Relaxed structures: ScBiO4

In ScBiO4, every Bi atom was replaced by P, As, Sb or Ta. Each began in the structure of ScBiO4, and the atoms and the lattice relaxed within its symmetry.

ScPO4 (P2/c), relaxed in PBEsol:
{"group": "P2/c", "cell": {"a": 4.58, "b": 5.184, "c": 4.71, "beta": 95.69}, "sites": [["O", "4g", 0.2608, 0.135, 0.1184], ["O", "4g", 0.2976, 0.4053, 0.5408], ["P", "2f", 0.5, 0.3436, 0.25], ["Sc", "2e", 0, 0.192, 0.75]]}

ScAsO4 (P2/c), relaxed in PBEsol:
{"group": "P2/c", "cell": {"a": 4.677, "b": 5.369, "c": 4.936, "beta": 95.07}, "sites": [["As", "2f", 0.5, 0.3404, 0.25], ["O", "4g", 0.248, 0.1218, 0.1073], ["O", "4g", 0.2863, 0.4025, 0.548], ["Sc", "2e", 0, 0.1809, 0.75]]}

ScSbO4 (P2/c), relaxed in PBEsol:
{"group": "P2/c", "cell": {"a": 4.782, "b": 5.651, "c": 5.177, "beta": 92.69}, "sites": [["O", "4g", 0.2348, 0.1134, 0.0916], ["O", "4g", 0.2781, 0.3953, 0.5658], ["Sb", "2f", 0.5, 0.336, 0.25], ["Sc", "2e", 0, 0.1635, 0.75]]}

ScTaO4 (P2/c), held on the lattice of ScBiO4, relaxed in r2SCAN:
{"group": "P2/c", "cell": {"a": 4.904, "b": 5.803, "c": 5.323, "beta": 91.3}, "sites": [["O", "4g", 0.2339, 0.1268, 0.0994], ["O", "4g", 0.2901, 0.3858, 0.5656], ["Sc", "2e", 0, 0.1695, 0.75], ["Ta", "2f", 0.5, 0.3295, 0.25]]}

ScTaO4 (P2/c), held on the lattice of ScBiO4, relaxed in PBEsol:
{"group": "P2/c", "cell": {"a": 4.904, "b": 5.79, "c": 5.316, "beta": 91.31}, "sites": [["O", "4g", 0.2324, 0.127, 0.0994], ["O", "4g", 0.2908, 0.3849, 0.5667], ["Sc", "2e", 0, 0.168, 0.75], ["Ta", "2f", 0.5, 0.3305, 0.25]]}
